Relaxed structures: Pm-3m YPt3(100) on Pm-3m Cu3Au(100)

4 cells of YPt3(100) on 5 of Cu3Au(100), with [001] along [012]; the film is strained by +1.9% and +1.9% in the plane and −1.9% along its normal. The learned potential PET-MAD placed the film on the substrate, for up to three pairs of terminations. DFT then relaxed up to 6 Å on each side of the interface, with the rest of the substrate held and the rest of the film rigid, and the same atoms of each slab alone.

The interface (20 Au, 60 Cu, 36 Pt and 12 Y atoms), relaxed in r2SCAN+rVV10:
128
Lattice="3.726 7.4519 0 -7.4519 3.726 0 0 0 38.4" pbc="T T F"
Au -3.728 3.723 6.638
Au -0.002 3.723 6.638
Au -3.728 7.449 6.638
Au -0.002 7.449 6.638
Au 3.724 7.449 6.638
Cu -1.863 1.86 6.775
Cu -5.588 5.586 6.775
Cu -1.863 5.586 6.775
Cu 1.864 5.586 6.775
Cu -1.863 9.312 6.775
Cu -3.723 1.861 8.496
Cu 0.003 1.861 8.496
Cu -5.589 3.723 8.496
Cu -1.863 3.723 8.496
Cu -3.723 5.587 8.496
Cu 0.003 5.587 8.496
Cu -5.589 7.449 8.496
Cu -1.863 7.449 8.496
Cu 1.863 7.449 8.496
Cu -3.723 9.313 8.496
Cu -1.864 1.862 10.346
Cu -5.59 5.588 10.346
Cu -1.864 5.588 10.346
Cu 1.862 5.588 10.346
Cu -1.864 9.314 10.346
Au -3.727 3.725 10.357
Au -0.001 3.726 10.357
Au -3.727 7.452 10.357
Au -0.001 7.452 10.357
Au 3.725 7.452 10.357
Cu -3.726 1.863 12.199
Cu 0 1.863 12.199
Cu -5.589 3.726 12.199
Cu -1.863 3.726 12.199
Cu 1.863 3.726 12.199
Cu -3.726 5.589 12.199
Cu 0 5.589 12.199
Cu -1.863 7.452 12.199
Cu 1.863 7.452 12.199
Cu -3.726 9.315 12.199
Au 0 0 14.062
Cu -1.863 1.863 14.062
Au -3.726 3.726 14.062
Au 0 3.726 14.062
Cu -5.589 5.589 14.062
Cu -1.863 5.589 14.062
Cu 1.863 5.589 14.062
Au -3.726 7.452 14.062
Au 0 7.452 14.062
Cu -1.863 9.315 14.062
Cu 0 1.862 15.942
Cu -5.59 3.725 15.948
Cu -1.862 3.726 15.948
Cu -3.725 5.589 15.948
Cu -0.002 5.588 15.948
Cu -5.587 7.449 15.947
Cu -1.863 7.451 15.942
Cu 1.86 7.454 15.947
Cu -3.725 9.315 15.948
Cu -0.001 9.314 15.948
Au -0.007 0.008 17.814
Cu -1.863 1.865 17.835
Au -3.726 3.725 17.819
Au 0.006 3.716 17.814
Cu -5.59 5.585 17.836
Cu -1.862 5.588 17.838
Cu 1.863 5.588 17.834
Au -0.011 7.449 17.816
Au -3.716 7.453 17.815
Cu -1.864 9.313 17.837
Cu -3.736 1.882 19.671
Cu -0.002 1.861 19.725
Cu -5.585 3.729 19.664
Cu -1.868 3.718 19.664
Cu 1.864 3.74 19.663
Cu -3.716 5.568 19.671
Cu 0.035 5.591 19.67
Cu 1.862 7.437 19.663
Cu -1.864 7.45 19.721
Cu -3.761 9.309 19.67
Pt -1.953 1.975 21.52
Pt 0.11 3.81 21.507
Pt -5.503 5.474 21.516
Pt -1.932 5.498 21.507
Pt 0.085 7.384 21.496
Pt 3.617 7.364 21.506
Pt -3.815 7.518 21.499
Pt -1.793 9.402 21.509
Y -3.733 3.721 23.369
Y 1.856 5.584 23.367
Y -0.004 1.857 23.712
Y -1.867 7.446 23.706
Pt -0.933 4.642 23.817
Pt -4.659 6.521 23.817
Pt 0.923 8.373 23.818
Pt -2.807 10.246 23.817
Pt -1.908 2.795 25.663
Pt 0.936 3.756 25.663
Pt -5.555 4.644 25.662
Pt -2.807 5.543 25.66
Pt 0.031 6.504 25.661
Pt 2.779 7.408 25.663
Pt -3.768 8.387 25.661
Pt -0.93 9.347 25.66
Y -0.006 1.856 27.672
Y -3.732 3.719 27.672
Pt -0.936 4.651 27.653
Y 1.857 5.582 27.672
Pt -4.662 6.514 27.653
Y -1.87 7.445 27.672
Pt 0.927 8.377 27.653
Pt -2.799 10.24 27.653
Pt -1.869 2.791 29.698
Pt 0.925 3.719 29.697
Pt -5.595 4.654 29.698
Pt -2.801 5.582 29.697
Pt -0.006 6.517 29.698
Pt 2.788 7.445 29.697
Pt -3.732 8.38 29.698
Pt -0.938 9.308 29.697
Pt -0.939 4.653 31.529
Pt -4.665 6.516 31.529
Pt 0.923 8.379 31.529
Pt -2.802 10.242 31.529
Y -0.011 1.858 31.81
Y -3.737 3.721 31.81
Y 1.852 5.584 31.81
Y -1.874 7.447 31.81

The strained slab of Pm-3m YPt3(100) alone (36 Pt and 12 Y atoms), relaxed in r2SCAN+rVV10:
48
Lattice="3.726 7.4519 0 -7.4519 3.726 0 0 0 24" pbc="T T F"
Pt -1.268 5.524 6.837
Pt -3.78 6.795 6.838
Pt 0.027 8.061 6.836
Pt -2.534 9.329 6.837
Pt -1.763 2.715 7.132
Pt 0.857 3.598 7.137
Pt -5.717 4.697 7.135
Pt 2.84 7.552 7.131
Y -3.731 3.717 8.769
Y 1.858 5.577 8.769
Y -1.872 7.439 8.881
Y -0.011 1.848 9.166
Pt -0.913 4.587 9.174
Pt -4.728 6.489 9.176
Pt 0.979 8.392 9.172
Pt -2.815 10.294 9.173
Pt -2.804 5.569 10.994
Pt 0 6.506 10.995
Pt -3.739 8.376 10.995
Pt -0.935 9.309 10.996
Pt -1.922 2.807 11.082
Pt 0.948 3.763 11.082
Pt -5.547 4.619 11.082
Pt 2.761 7.388 11.082
Y -0.009 1.849 13.04
Y -3.735 3.712 13.04
Pt -0.938 4.645 13.021
Y 1.854 5.575 13.04
Pt -4.664 6.508 13.021
Y -1.872 7.438 13.04
Pt 0.925 8.371 13.021
Pt -2.801 10.234 13.021
Pt -1.872 2.785 15.066
Pt 0.923 3.713 15.065
Pt -5.598 4.648 15.066
Pt -2.803 5.576 15.065
Pt -0.009 6.511 15.066
Pt 2.786 7.439 15.065
Pt -3.735 8.374 15.066
Pt -0.94 9.302 15.065
Pt -0.942 4.647 16.897
Pt -4.668 6.51 16.897
Pt 0.921 8.373 16.897
Pt -2.805 10.236 16.897
Y -0.013 1.852 17.178
Y -3.739 3.715 17.178
Y 1.85 5.578 17.178
Y -1.876 7.441 17.178

The interface (20 Au, 60 Cu, 36 Pt and 12 Y atoms), relaxed in r2SCAN+rVV10:
128
Lattice="3.726 7.4519 0 -7.4519 3.726 0 0 0 38.4" pbc="T T F"
Cu -0.002 1.86 6.571
Cu -5.591 3.721 6.571
Cu -1.865 3.721 6.571
Cu 1.861 3.721 6.571
Cu -3.728 5.586 6.571
Cu -0.002 5.586 6.571
Cu -1.865 7.447 6.571
Cu 1.861 7.447 6.571
Cu -3.728 9.312 6.571
Cu -0.002 9.312 6.571
Au -0.001 0 8.376
Cu -1.865 1.862 8.368
Au -3.727 3.726 8.376
Au -0.001 3.726 8.376
Cu -5.591 5.588 8.368
Cu -1.865 5.588 8.368
Cu 1.861 5.588 8.368
Au -3.727 7.452 8.376
Au -0.001 7.452 8.376
Cu -1.865 9.314 8.368
Cu -0.009 1.862 10.236
Cu -5.59 3.724 10.236
Cu -1.865 3.724 10.236
Cu 1.861 3.724 10.236
Cu -3.735 5.588 10.236
Cu -0.009 5.588 10.236
Cu -1.865 7.45 10.236
Cu 1.861 7.45 10.236
Cu -3.735 9.314 10.236
Cu -0.009 9.314 10.236
Au 0 0 12.088
Cu -1.863 1.863 12.088
Au -3.726 3.726 12.088
Au 0 3.726 12.088
Cu -5.589 5.589 12.088
Cu -1.863 5.589 12.088
Cu 1.863 5.589 12.088
Au -3.726 7.452 12.088
Au 0 7.452 12.088
Cu -1.863 9.315 12.088
Cu -3.726 1.863 13.951
Cu 0 1.863 13.951
Cu -5.589 3.726 13.951
Cu -1.863 3.726 13.951
Cu 1.863 3.726 13.951
Cu -3.726 5.589 13.951
Cu 0 5.589 13.951
Cu -1.863 7.452 13.951
Cu 1.863 7.452 13.951
Cu -3.726 9.315 13.951
Cu -1.855 1.856 15.845
Au -7.446 3.731 15.836
Au -3.731 3.731 15.836
Au 0.006 3.72 15.836
Cu -5.588 5.589 15.847
Cu -1.87 5.595 15.845
Cu 1.857 5.582 15.846
Au -3.731 7.446 15.836
Au 0 7.452 15.822
Cu -1.856 9.322 15.845
Cu -3.691 1.855 17.702
Cu -1.862 3.725 17.664
Cu -0.034 5.596 17.702
Cu 1.856 7.417 17.702
Cu -1.855 7.486 17.702
Cu -3.725 9.314 17.664
Cu 0.044 1.837 17.75
Cu 1.839 3.682 17.75
Cu -5.563 3.768 17.75
Cu -3.768 5.614 17.75
Cu -1.836 1.774 19.463
Cu 1.777 5.561 19.463
Cu -1.888 5.675 19.464
Cu -1.774 9.34 19.464
Au -3.584 3.727 19.568
Au -0.14 3.723 19.568
Au 0.001 7.45 19.623
Au -3.726 7.593 19.568
Au -3.723 11.036 19.567
Cu -5.588 5.588 19.767
Pt -0.2 1.699 21.523
Pt -5.425 3.524 21.523
Pt 1.702 3.925 21.523
Pt -3.525 5.752 21.523
Pt -3.079 1.892 21.73
Pt -0.646 5.555 21.732
Pt 1.897 6.805 21.729
Pt -1.893 8.098 21.733
Y -1.863 3.721 23.498
Y -3.728 9.309 23.498
Y -5.587 5.584 23.622
Y 0.003 7.446 23.825
Pt -0.98 0.911 23.875
Pt -4.643 2.736 23.875
Pt 0.916 4.701 23.877
Pt -2.741 6.53 23.876
Pt -0.004 2.788 25.696
Pt -6.519 3.715 25.695
Pt -3.72 4.651 25.695
Pt -4.656 7.45 25.695
Pt -2.777 1.901 25.767
Pt -0.946 5.538 25.767
Pt 1.909 6.499 25.767
Pt -1.906 8.394 25.767
Pt -0.929 0.926 27.716
Pt -4.655 2.789 27.716
Y -1.863 3.72 27.735
Pt 0.934 4.652 27.716
Y -5.589 5.582 27.735
Pt -2.792 6.515 27.716
Y 0 7.445 27.735
Y -3.726 9.308 27.735
Pt -2.794 1.857 29.76
Pt 0 2.792 29.761
Pt -6.52 3.72 29.76
Pt -3.726 4.655 29.761
Pt -0.931 5.583 29.76
Pt 1.863 6.518 29.761
Pt -4.657 7.446 29.76
Pt -1.863 8.381 29.761
Pt -0.933 0.928 31.593
Pt -4.659 2.791 31.593
Pt 0.93 4.654 31.593
Pt -2.796 6.517 31.593
Y -1.867 3.722 31.873
Y -5.593 5.585 31.873
Y -0.004 7.448 31.873
Y -3.73 9.311 31.873

The interface (20 Au, 60 Cu, 36 Pt and 12 Y atoms), relaxed in r2SCAN+rVV10:
128
Lattice="3.726 7.4519 0 -7.4519 3.726 0 0 0 38.4" pbc="T T F"
Au -3.728 3.723 6.641
Au -0.002 3.723 6.641
Au -3.728 7.449 6.641
Au -0.002 7.449 6.641
Au 3.724 7.449 6.641
Cu -1.863 1.86 6.778
Cu -5.588 5.586 6.778
Cu -1.863 5.586 6.778
Cu 1.864 5.586 6.778
Cu -1.863 9.312 6.778
Cu -3.723 1.861 8.499
Cu 0.003 1.861 8.499
Cu -5.589 3.723 8.499
Cu -1.863 3.723 8.499
Cu -3.723 5.587 8.499
Cu 0.003 5.587 8.499
Cu -5.589 7.449 8.499
Cu -1.863 7.449 8.499
Cu 1.863 7.449 8.499
Cu -3.723 9.313 8.499
Cu -1.864 1.862 10.349
Cu -5.59 5.588 10.349
Cu -1.864 5.588 10.349
Cu 1.862 5.588 10.349
Cu -1.864 9.314 10.349
Au -3.727 3.725 10.36
Au -0.001 3.726 10.36
Au -3.727 7.452 10.36
Au -0.001 7.452 10.36
Au 3.725 7.452 10.36
Cu -3.726 1.863 12.202
Cu 0 1.863 12.202
Cu -5.589 3.726 12.202
Cu -1.863 3.726 12.202
Cu 1.863 3.726 12.202
Cu -3.726 5.589 12.202
Cu 0 5.589 12.202
Cu -1.863 7.452 12.202
Cu 1.863 7.452 12.202
Cu -3.726 9.315 12.202
Au 0 0 14.065
Cu -1.863 1.863 14.065
Au -3.726 3.726 14.065
Au 0 3.726 14.065
Cu -5.589 5.589 14.065
Cu -1.863 5.589 14.065
Cu 1.863 5.589 14.065
Au -3.726 7.452 14.065
Au 0 7.452 14.065
Cu -1.863 9.315 14.065
Cu -1.869 3.748 15.921
Cu -3.708 5.643 15.937
Cu -0.016 5.59 15.934
Cu -5.578 7.422 15.922
Cu -1.827 7.466 15.949
Cu -3.714 9.347 15.944
Cu 0.006 9.302 15.935
Cu -0.01 1.8 15.951
Cu -5.63 3.734 15.951
Cu 1.878 7.459 15.96
Cu -1.905 1.921 17.74
Au -3.782 3.809 17.748
Cu 1.808 5.514 17.665
Cu -1.799 9.32 17.746
Au -0.016 3.624 17.767
Cu -5.581 5.572 17.777
Cu -1.806 5.641 17.766
Au -3.654 7.569 17.828
Au 0.084 7.421 17.89
Au 3.696 7.404 17.961
Cu -3.804 2.066 19.601
Cu -2.008 3.868 19.56
Cu -3.515 5.789 19.612
Cu -5.504 7.259 19.573
Cu -0.01 5.217 19.739
Cu 1.824 8.097 19.812
Cu 0.252 1.801 19.863
Cu 2.516 5.832 19.938
Cu -1.562 7.414 19.883
Cu -2.469 10.084 20.013
Y -5.113 4.649 21.804
Pt -2.264 5.511 21.777
Pt 3.283 7.415 21.838
Pt 1.198 3.709 21.892
Y -3.438 8.198 21.919
Pt -0.696 9.245 21.946
Y -1.55 2.69 21.962
Y 0.441 6.597 21.991
Pt 0.403 1.807 23.836
Pt -3.371 3.691 23.858
Pt -0.565 4.618 23.873
Pt 2.247 5.539 23.877
Pt -4.298 6.426 23.881
Pt -1.525 7.376 23.898
Pt 1.312 8.355 23.924
Pt -2.442 10.209 23.853
Y -1.479 2.753 25.891
Pt 1.302 3.674 25.881
Y -5.23 4.596 25.895
Pt -2.431 5.53 25.889
Y 0.369 6.463 25.9
Pt 3.17 7.402 25.882
Y -3.358 8.338 25.893
Pt -0.568 9.266 25.883
Pt 0.369 1.809 27.872
Pt -3.357 3.672 27.872
Pt -0.561 4.607 27.871
Pt 2.232 5.535 27.872
Pt -4.287 6.47 27.871
Pt -1.494 7.398 27.872
Pt 1.302 8.333 27.871
Pt -2.425 10.196 27.871
Y -1.492 2.745 29.888
Pt 1.3 3.675 29.865
Y -5.218 4.608 29.888
Pt -2.426 5.538 29.865
Y 0.371 6.471 29.888
Pt 3.163 7.401 29.865
Y -3.355 8.334 29.888
Pt -0.563 9.264 29.865
Pt 0.37 1.812 31.786
Pt -3.356 3.675 31.786
Pt -0.563 4.612 31.786
Pt 2.233 5.538 31.786
Pt -4.289 6.475 31.786
Pt -1.493 7.401 31.786
Pt 1.3 8.338 31.786
Pt -2.426 10.2 31.786

The strained slab of Pm-3m YPt3(100) alone (36 Pt and 12 Y atoms), relaxed in r2SCAN+rVV10:
48
Lattice="3.726 7.4519 0 -7.4519 3.726 0 0 0 24" pbc="T T F"
Y -1.485 2.75 7.058
Y -5.211 4.613 7.058
Y 0.378 6.476 7.058
Y -3.348 8.339 7.058
Pt 1.31 3.682 7.288
Pt -2.416 5.545 7.288
Pt 3.173 7.408 7.288
Pt -0.553 9.271 7.288
Pt 0.378 1.819 9.106
Pt -3.348 3.682 9.106
Pt -0.553 4.613 9.106
Pt 2.241 5.545 9.106
Pt -4.279 6.476 9.106
Pt -1.485 7.408 9.106
Pt 1.31 8.339 9.106
Pt -2.416 10.202 9.106
Y -1.484 2.75 11.122
Pt 1.31 3.681 11.102
Y -5.21 4.613 11.122
Pt -2.416 5.544 11.102
Y 0.379 6.476 11.122
Pt 3.173 7.407 11.102
Y -3.347 8.339 11.122
Pt -0.553 9.27 11.102
Pt 0.378 1.817 13.105
Pt -3.348 3.68 13.105
Pt -0.553 4.614 13.105
Pt 2.241 5.543 13.105
Pt -4.279 6.477 13.105
Pt -1.485 7.405 13.105
Pt 1.31 8.34 13.105
Pt -2.416 10.203 13.105
Y -1.483 2.752 15.122
Pt 1.308 3.683 15.099
Y -5.209 4.615 15.122
Pt -2.418 5.546 15.099
Y 0.38 6.478 15.122
Pt 3.171 7.409 15.099
Y -3.346 8.341 15.122
Pt -0.555 9.271 15.099
Pt 0.379 1.819 17.02
Pt -3.347 3.682 17.02
Pt -0.554 4.619 17.019
Pt 2.242 5.545 17.02
Pt -4.28 6.482 17.019
Pt -1.484 7.408 17.02
Pt 1.308 8.345 17.019
Pt -2.418 10.208 17.019
